Relaxed structures from a DFT study of CH3C(C)CHC(CH3)CHO adsorbed on Ru(0001)

They can include metastable forms and reference structures, such as a clean host or a free molecule. Learned potentials proposed many of the starting structures, and made any amorphous part.

A slab (C7H8ORu64), relaxed in rev-vdW-DF2 with the first 32 atoms held:
80
Lattice="10.8425 0 0 -5.4212 9.3898 0 0 0 22.5" pbc="T T F"
Ru 0 1.565 6
Ru 2.711 1.565 6
Ru 5.421 1.565 6
Ru 8.132 1.565 6
Ru -1.355 3.912 6
Ru 1.355 3.912 6
Ru 4.066 3.912 6
Ru 6.777 3.912 6
Ru -2.711 6.26 6
Ru 0 6.26 6
Ru 2.711 6.26 6
Ru 5.421 6.26 6
Ru -4.066 8.607 6
Ru -1.355 8.607 6
Ru 1.355 8.607 6
Ru 4.066 8.607 6
Ru 1.355 0.783 8.138
Ru 4.066 0.783 8.138
Ru 6.777 0.783 8.138
Ru 9.487 0.783 8.138
Ru 0 3.13 8.138
Ru 2.711 3.13 8.138
Ru 5.421 3.13 8.138
Ru 8.132 3.13 8.138
Ru -1.355 5.477 8.138
Ru 1.355 5.477 8.138
Ru 4.066 5.477 8.138
Ru 6.777 5.477 8.138
Ru -2.711 7.825 8.138
Ru 0 7.825 8.138
Ru 2.711 7.825 8.138
Ru 5.421 7.825 8.138
Ru 4.072 3.9 10.234
Ru 0.008 1.558 10.272
Ru 2.724 1.559 10.266
Ru 5.421 1.57 10.276
Ru 8.136 1.57 10.27
Ru -1.349 3.912 10.272
Ru 1.369 3.907 10.271
Ru 6.771 3.903 10.271
Ru -2.695 6.251 10.271
Ru 0.002 6.254 10.263
Ru 2.712 6.264 10.256
Ru 5.428 6.255 10.269
Ru -4.058 8.604 10.274
Ru -1.343 8.591 10.277
Ru 1.361 8.603 10.276
Ru 4.073 8.607 10.264
Ru 4.07 0.732 12.328
Ru 1.37 0.787 12.332
Ru 6.769 0.799 12.334
Ru 9.485 0.779 12.322
Ru 0.015 3.077 12.32
Ru 8.097 3.115 12.33
Ru 6.793 5.494 12.316
Ru -2.733 7.833 12.32
Ru 5.436 7.836 12.321
Ru 0.014 7.864 12.343
Ru 2.737 7.879 12.326
Ru 2.659 3.072 12.381
Ru 5.474 3.106 12.438
Ru -1.372 5.479 12.374
Ru 1.352 5.482 12.441
Ru 4.071 5.541 12.353
C 4.028 3.868 13.617
O -1.097 5.597 14.419
C 0.142 6.047 14.35
C 3.879 5.018 14.475
C 2.597 5.738 14.473
H 0.294 7.15 14.524
C 1.273 5.157 14.57
H 0.106 3.333 14.809
H 2.685 6.794 14.783
H 1.858 3.141 15.13
C 1.006 3.826 15.224
H 5.924 5.063 15.169
C 4.933 5.436 15.467
H 4.979 6.533 15.554
H 0.795 3.992 16.297
H 4.698 5.027 16.466

A slab (C7H8ORu64), relaxed in rev-vdW-DF2 with the first 32 atoms held:
80
Lattice="10.8425 0 0 -5.4212 9.3898 0 0 0 22.5" pbc="T T F"
Ru 0 1.565 6
Ru 2.711 1.565 6
Ru 5.421 1.565 6
Ru 8.132 1.565 6
Ru -1.355 3.912 6
Ru 1.355 3.912 6
Ru 4.066 3.912 6
Ru 6.777 3.912 6
Ru -2.711 6.26 6
Ru 0 6.26 6
Ru 2.711 6.26 6
Ru 5.421 6.26 6
Ru -4.066 8.607 6
Ru -1.355 8.607 6
Ru 1.355 8.607 6
Ru 4.066 8.607 6
Ru 1.355 0.783 8.138
Ru 4.066 0.783 8.138
Ru 6.777 0.783 8.138
Ru 9.487 0.783 8.138
Ru 0 3.13 8.138
Ru 2.711 3.13 8.138
Ru 5.421 3.13 8.138
Ru 8.132 3.13 8.138
Ru -1.355 5.477 8.138
Ru 1.355 5.477 8.138
Ru 4.066 5.477 8.138
Ru 6.777 5.477 8.138
Ru -2.711 7.825 8.138
Ru 0 7.825 8.138
Ru 2.711 7.825 8.138
Ru 5.421 7.825 8.138
Ru 1.361 3.905 10.245
Ru 0.014 1.566 10.277
Ru 2.709 1.559 10.265
Ru 5.433 1.56 10.263
Ru 8.136 1.56 10.271
Ru -1.337 3.901 10.268
Ru 4.066 3.913 10.26
Ru 6.794 3.913 10.262
Ru -2.721 6.258 10.253
Ru 0.01 6.254 10.274
Ru 2.708 6.254 10.284
Ru 5.432 6.255 10.273
Ru -4.065 8.593 10.272
Ru -1.342 8.598 10.253
Ru 1.362 8.596 10.283
Ru 4.069 8.602 10.273
Ru 1.352 0.742 12.322
Ru 4.076 0.827 12.308
Ru 6.786 0.796 12.325
Ru 9.502 0.792 12.334
Ru 5.416 3.144 12.322
Ru 8.141 3.101 12.326
Ru 6.75 5.444 12.32
Ru 4.115 5.501 12.325
Ru 2.745 7.849 12.335
Ru 5.401 7.819 12.324
Ru -2.661 7.852 12.339
Ru -0.054 3.07 12.402
Ru 2.801 3.064 12.381
Ru -1.381 5.452 12.395
Ru -0.04 7.863 12.364
Ru 1.375 5.554 12.475
C 1.407 3.772 13.603
O -1.524 7.787 14.153
C -1.86 6.509 14.428
C 1.56 4.836 14.556
C -0.916 5.456 14.572
C 0.515 5.813 14.577
H -2.866 6.374 14.851
H 3.648 4.479 15.005
H 0.766 6.778 15.038
H -0.798 3.354 15.144
H 8.413 4.053 15.246
C -1.359 4.264 15.4
C 2.773 4.994 15.431
H 3.015 6.057 15.581
H 2.566 4.55 16.421
H -1.196 4.478 16.472

A slab (C7H8ORu64), relaxed in rev-vdW-DF2 with the first 32 atoms held:
80
Lattice="10.8425 0 0 -5.4212 9.3898 0 0 0 22.5" pbc="T T F"
Ru 0 1.565 6
Ru 2.711 1.565 6
Ru 5.421 1.565 6
Ru 8.132 1.565 6
Ru -1.355 3.912 6
Ru 1.355 3.912 6
Ru 4.066 3.912 6
Ru 6.777 3.912 6
Ru -2.711 6.26 6
Ru 0 6.26 6
Ru 2.711 6.26 6
Ru 5.421 6.26 6
Ru -4.066 8.607 6
Ru -1.355 8.607 6
Ru 1.355 8.607 6
Ru 4.066 8.607 6
Ru 1.355 0.783 8.138
Ru 4.066 0.783 8.138
Ru 6.777 0.783 8.138
Ru 9.487 0.783 8.138
Ru 0 3.13 8.138
Ru 2.711 3.13 8.138
Ru 5.421 3.13 8.138
Ru 8.132 3.13 8.138
Ru -1.355 5.477 8.138
Ru 1.355 5.477 8.138
Ru 4.066 5.477 8.138
Ru 6.777 5.477 8.138
Ru -2.711 7.825 8.138
Ru 0 7.825 8.138
Ru 2.711 7.825 8.138
Ru 5.421 7.825 8.138
Ru 0.01 1.552 10.275
Ru 2.721 1.558 10.277
Ru 5.429 1.558 10.261
Ru 8.137 1.562 10.26
Ru -1.353 3.912 10.267
Ru 1.359 3.915 10.279
Ru 4.074 3.907 10.268
Ru 6.784 3.909 10.259
Ru -2.701 6.258 10.26
Ru -0.002 6.261 10.252
Ru 2.72 6.26 10.272
Ru 5.428 6.254 10.265
Ru -4.067 8.605 10.274
Ru -1.347 8.592 10.287
Ru 1.347 8.592 10.261
Ru 4.074 8.605 10.263
Ru 1.364 0.782 12.33
Ru 4.041 0.787 12.327
Ru 9.519 0.801 12.312
Ru -0.002 3.078 12.321
Ru 2.724 3.101 12.321
Ru 5.418 3.147 12.316
Ru 8.152 3.157 12.319
Ru 4.112 5.452 12.328
Ru 6.785 5.474 12.332
Ru -2.75 7.844 12.332
Ru 5.439 7.813 12.318
Ru 6.781 0.804 12.353
Ru -1.444 5.419 12.392
Ru 1.434 5.417 12.425
Ru 2.757 7.811 12.381
Ru -0.026 7.88 12.497
C -0.104 6.181 13.602
C 1.429 8.681 14.206
H 0.32 8.284 14.306
O 6.949 0.581 14.406
C 0.861 5.67 14.533
C 2.146 6.309 14.612
C 2.467 7.731 14.557
H -0.234 3.869 15.016
H 2.922 5.706 15.101
H 3.901 9.238 15.159
H 4.495 7.56 15.288
C 0.572 4.495 15.432
C 3.616 8.209 15.416
H 1.47 3.874 15.57
H 0.245 4.855 16.423
H 3.323 8.194 16.482

A slab (C7H8ORu64), relaxed in rev-vdW-DF2 with the first 32 atoms held:
80
Lattice="10.8425 0 0 -5.4212 9.3898 0 0 0 22.5" pbc="T T F"
Ru 0 1.565 6
Ru 2.711 1.565 6
Ru 5.421 1.565 6
Ru 8.132 1.565 6
Ru -1.355 3.912 6
Ru 1.355 3.912 6
Ru 4.066 3.912 6
Ru 6.777 3.912 6
Ru -2.711 6.26 6
Ru 0 6.26 6
Ru 2.711 6.26 6
Ru 5.421 6.26 6
Ru -4.066 8.607 6
Ru -1.355 8.607 6
Ru 1.355 8.607 6
Ru 4.066 8.607 6
Ru 1.355 0.783 8.138
Ru 4.066 0.783 8.138
Ru 6.777 0.783 8.138
Ru 9.487 0.783 8.138
Ru 0 3.13 8.138
Ru 2.711 3.13 8.138
Ru 5.421 3.13 8.138
Ru 8.132 3.13 8.138
Ru -1.355 5.477 8.138
Ru 1.355 5.477 8.138
Ru 4.066 5.477 8.138
Ru 6.777 5.477 8.138
Ru -2.711 7.825 8.138
Ru 0 7.825 8.138
Ru 2.711 7.825 8.138
Ru 5.421 7.825 8.138
Ru -2.696 6.253 10.24
Ru 4.058 8.606 10.24
Ru -0.003 1.562 10.295
Ru 2.722 1.569 10.267
Ru 5.412 1.571 10.276
Ru 8.142 1.558 10.276
Ru -1.35 3.912 10.272
Ru 1.361 3.909 10.268
Ru 4.069 3.902 10.271
Ru 6.781 3.9 10.267
Ru 5.418 6.247 10.269
Ru 0.003 6.253 10.269
Ru 2.709 6.267 10.28
Ru -4.049 8.608 10.252
Ru -1.347 8.607 10.259
Ru 1.373 8.601 10.284
Ru 1.371 0.816 12.342
Ru 4.085 0.793 12.323
Ru 6.735 0.804 12.332
Ru -0.005 3.118 12.335
Ru 2.705 3.129 12.332
Ru 5.421 3.134 12.331
Ru 8.134 3.085 12.331
Ru 4.05 5.424 12.324
Ru 1.374 5.496 12.335
Ru 6.755 5.46 12.337
Ru 0.038 7.84 12.325
Ru 9.481 0.869 12.413
Ru -1.355 5.473 12.388
Ru 2.647 7.798 12.429
Ru 5.432 7.797 12.361
Ru -2.713 7.856 12.363
C 4.044 8.651 13.634
H 6.912 5.798 14.185
C -2.943 6.463 14.16
C -4.443 8.526 14.27
H 1.056 0.262 14.359
O -1.828 5.809 14.409
C -3.146 7.857 14.524
C 5.039 8.027 14.479
H 3.912 6.296 15.124
H 3.314 0.218 15.251
H -1.159 8.093 15.34
C -2.162 8.525 15.45
C 4.7 6.97 15.494
H 5.575 6.373 15.785
H 4.314 7.466 16.402
H -2.483 8.389 16.499

A slab (C7H8ORu64), relaxed in rev-vdW-DF2 with the first 32 atoms held:
80
Lattice="10.8425 0 0 -5.4212 9.3898 0 0 0 22.5" pbc="T T F"
Ru 0 1.565 6
Ru 2.711 1.565 6
Ru 5.421 1.565 6
Ru 8.132 1.565 6
Ru -1.355 3.912 6
Ru 1.355 3.912 6
Ru 4.066 3.912 6
Ru 6.777 3.912 6
Ru -2.711 6.26 6
Ru 0 6.26 6
Ru 2.711 6.26 6
Ru 5.421 6.26 6
Ru -4.066 8.607 6
Ru -1.355 8.607 6
Ru 1.355 8.607 6
Ru 4.066 8.607 6
Ru 1.355 0.783 8.138
Ru 4.066 0.783 8.138
Ru 6.777 0.783 8.138
Ru 9.487 0.783 8.138
Ru 0 3.13 8.138
Ru 2.711 3.13 8.138
Ru 5.421 3.13 8.138
Ru 8.132 3.13 8.138
Ru -1.355 5.477 8.138
Ru 1.355 5.477 8.138
Ru 4.066 5.477 8.138
Ru 6.777 5.477 8.138
Ru -2.711 7.825 8.138
Ru 0 7.825 8.138
Ru 2.711 7.825 8.138
Ru 5.421 7.825 8.138
Ru 0 6.243 10.212
Ru 0.008 1.548 10.28
Ru 2.727 1.555 10.29
Ru 5.422 1.562 10.254
Ru 8.153 1.565 10.264
Ru -1.355 3.918 10.268
Ru 1.36 3.894 10.271
Ru 4.07 3.908 10.269
Ru 6.787 3.91 10.264
Ru -2.693 6.258 10.272
Ru 2.725 6.264 10.259
Ru 5.428 6.264 10.268
Ru -4.069 8.61 10.276
Ru -1.366 8.601 10.268
Ru 1.363 8.595 10.27
Ru 4.058 8.598 10.284
Ru 1.358 0.787 12.335
Ru 6.736 0.826 12.307
Ru 9.505 0.792 12.326
Ru -0.005 3.081 12.324
Ru 2.714 3.124 12.329
Ru 5.423 3.181 12.314
Ru 8.152 3.162 12.328
Ru 1.418 5.436 12.332
Ru 4.095 5.482 12.325
Ru 6.794 5.489 12.335
Ru -2.775 7.834 12.335
Ru 5.429 7.811 12.338
Ru 4.127 0.795 12.397
Ru -1.412 5.425 12.419
Ru -0.01 7.859 12.406
Ru 2.715 7.837 12.497
C -0.028 6.206 13.6
O 5.633 0.648 14.095
C 0.417 8.676 14.332
C 1.065 5.87 14.46
C 2.113 6.888 14.619
C 1.853 8.288 14.557
H 8.119 0.859 15.008
H 0.311 3.958 15.134
H 3.018 6.565 15.145
H -0.295 8.291 15.087
C 1.037 4.725 15.443
H 3.758 8.873 15.415
C 2.715 9.217 15.39
H 2.028 4.252 15.528
H 0.746 5.092 16.443
H 2.326 9.243 16.425
